Relaxed structures from a DFT study of a Si dangling bond (backed by three O) near the interface of SiO2 on Si0.5Ge0.5(001) strained to Si

They can include metastable forms and reference structures, such as a clean host or a free molecule. Learned potentials proposed many of the starting structures, and made any amorphous part.

A reaction's end (Ge44H7O70Si89, net moment 1 μB), relaxed in HSE06:
210
Lattice="10.8886 0 0 0 10.8886 0 0.5626 0.159 30.5215" pbc="T T T"
O 2.871 8.15 0.155
O 8.378 2.667 0.273
Si 4.407 4.169 0.644
Si 1.697 7.081 0.604
Si 3.94 9.311 0.645
Si 1.332 1.215 0.709
Si 7.284 1.542 0.777
Si 7.517 7.347 0.786
Si 9.146 9.111 0.767
Si 9.451 3.777 0.853
Si 2.809 5.402 1.887
Si 8.321 5.49 2.015
Ge 0.144 8.231 1.979
Ge 5.629 8.222 1.958
Si 2.809 10.859 2.022
Ge 5.721 2.802 2.058
Si 8.278 10.822 2.134
Ge 0.117 2.618 2.174
Ge 4.211 6.765 3.324
Ge 4.218 1.385 3.365
Si 1.542 4.075 3.398
Ge 9.72 6.789 3.442
Si 7.026 4.157 3.486
Si 1.495 9.543 3.451
Si 6.883 9.549 3.497
Ge 9.626 1.264 3.569
Si 2.892 2.762 4.796
Ge 5.561 5.43 4.843
Si 2.883 8.171 4.759
Si 8.31 8.19 4.803
Si 8.327 2.763 4.864
Ge 0.18 5.388 4.856
Ge 0.148 10.805 4.941
Ge 5.533 10.897 4.878
Ge 1.554 1.38 6.233
Si 4.197 4.08 6.245
Ge 1.576 6.807 6.223
Ge 6.98 6.821 6.232
Si 4.158 9.509 6.228
Ge 6.969 1.39 6.253
Si 9.669 4.064 6.264
Si 9.613 9.481 6.282
Si 8.307 5.404 7.624
Ge 0.154 8.164 7.644
Ge 5.581 8.212 7.639
Si 2.844 10.849 7.634
Ge 0.164 2.74 7.671
Ge 5.59 2.77 7.661
Si 2.876 5.416 7.651
Si 8.293 10.861 7.65
Ge 4.186 1.355 9.019
Ge 9.654 6.763 9.036
Si 1.515 9.524 9.049
Ge 9.637 1.346 9.07
Si 1.553 4.078 9.06
Si 6.991 4.092 9.062
Ge 4.208 6.807 9.065
Si 6.954 9.546 9.058
Si 2.893 2.743 10.447
Si 8.304 8.167 10.395
Si 8.308 2.753 10.474
Ge 5.61 5.416 10.473
Ge 11.039 5.381 10.457
Si 2.856 8.207 10.454
Ge 11.029 10.838 10.478
Ge 5.558 10.89 10.451
Si 9.599 9.477 11.816
Ge 1.568 1.353 11.852
Ge 6.918 1.401 11.88
Si 4.225 4.069 11.865
Si 9.666 4.065 11.882
Ge 1.544 6.778 11.851
Ge 7.012 6.814 11.869
Si 4.17 9.571 11.855
Ge 10.96 8.116 13.213
Ge 5.587 8.244 13.195
Si 8.225 10.797 13.171
Ge 11.074 2.725 13.257
Si 2.917 5.409 13.253
Si 8.346 5.413 13.283
Si 2.869 10.884 13.322
Ge 5.561 2.793 13.374
Ge 9.614 1.242 14.494
Si 1.597 4.071 14.645
Ge 4.272 6.848 14.622
Si 1.465 9.442 14.557
Si 7.024 4.146 14.736
Si 6.917 9.535 14.667
Ge 4.173 1.391 14.824
Ge 9.64 6.775 14.761
Si 8.381 2.654 15.947
Si 10.937 10.715 15.858
Si 2.808 8.164 15.965
Ge 11.134 5.378 16.079
Ge 5.822 5.709 16.114
Si 8.256 8.228 16.079
Si 3.016 2.989 16.215
Ge 5.623 10.881 16.172
O 1.075 0.87 16.589
Si 10.082 3.601 17.229
Si 4.234 4.595 17.346
Si 7.327 1.164 17.404
Si 1.834 6.572 17.385
Si 3.985 9.597 17.356
Si 9.436 9.743 17.355
Si 0.803 1.995 17.72
O 2.293 2.649 17.701
Ge 6.943 7.174 17.78
O 3.073 5.629 17.896
O 8.42 10.926 17.894
H 3.071 10.55 18.041
O 5.03 3.97 18.619
H 9.638 4.007 18.574
O 6.828 2.017 18.701
O 1.112 7.198 18.701
O 10.002 8.946 18.674
Si 5.335 8.547 18.894
O 11.225 1.213 19.055
Si 6.335 3.402 19.372
O 7.554 4.478 19.429
Si 10.648 7.666 19.436
O 9.606 6.414 19.474
Si 8.026 6.026 19.661
O 5.941 9.833 19.738
O 4.742 7.53 20.043
Si 10.94 1.231 20.64
O 5.857 3.091 20.865
O 11.067 8.146 20.921
O 9.352 1.167 21.006
O 0.682 2.599 21.183
O 7.763 6.331 21.247
Si 5.659 10.391 21.235
O 4.671 0.773 21.3
O 0.725 10.775 21.259
O 3.272 2.948 21.512
Si 4.733 2.332 21.729
Si 4.568 7.662 21.65
O 7.063 10.867 21.845
O 1.619 4.953 21.896
Si 10.959 9.433 21.89
O 3.048 7.267 22.018
Si 8.615 0.237 22.12
Si 1.802 3.337 22.069
O 4.948 9.188 22.066
O 9.38 9.703 22.141
O 5.533 6.662 22.46
Si 7.029 6.108 22.679
Si 2.333 6.064 22.827
O 7.007 4.549 23.128
O 5.236 2.528 23.255
O 0.803 9.144 23.291
O 8.752 0.943 23.556
O 1.546 2.818 23.571
O 3.475 5.25 23.631
O 1.31 6.663 23.912
O 7.696 6.953 23.888
Si 6.226 3.5 24.092
H 1.99 3.222 24.32
Si 0.653 8.033 24.451
O 10 7.752 24.741
O 7.231 2.562 24.935
Si 8.115 1.21 25.005
O 5.357 4.357 25.154
Si 3.939 5.116 25.16
Si 8.577 7.217 25.217
O 7.209 10.812 25.444
H 4.676 1.413 25.561
H 3.412 10.66 25.632
O 2.774 4.209 25.831
O 4.08 6.573 25.826
O 1.348 8.528 25.801
O 9.344 1.456 26.02
O 8.744 5.824 26.038
O 7.947 8.366 26.18
O 5.435 8.851 26.216
O 2.745 10.736 26.314
Si 6.888 9.564 26.436
O 0.779 2.708 26.677
Si 4.554 7.668 26.919
Si 2.103 9.391 26.934
Si 10.181 2.241 27.148
Si 2.058 3.574 27.133
O 9.377 3.614 27.5
Si 8.993 5.194 27.509
O 3.249 8.394 27.539
O 3.146 2.654 27.88
O 5.322 4.173 27.937
O 6.91 10.185 27.936
O 5.427 6.854 28.023
O 1.642 4.792 28.097
O 1.06 9.893 28.055
O 10.205 6.035 28.208
O 5.407 1.48 28.297
O 7.626 5.376 28.345
O 10.375 1.174 28.36
Si 4.596 2.851 28.548
Si 6.043 5.472 28.608
Si 6.171 0.244 29.021
Si 0.6 5.538 29.071
Si 11.031 10.753 29.069
O 9.915 9.764 29.715
O 1.42 6.721 29.805
O 5.114 10.224 29.847
H 7.787 7.269 29.878
O 7.266 0.91 29.995
O 4.443 3.168 30.128
O 10.921 4.477 30.137
O 5.77 5.412 30.211
H 2.507 2.276 30.263
O 0.996 0.325 30.355
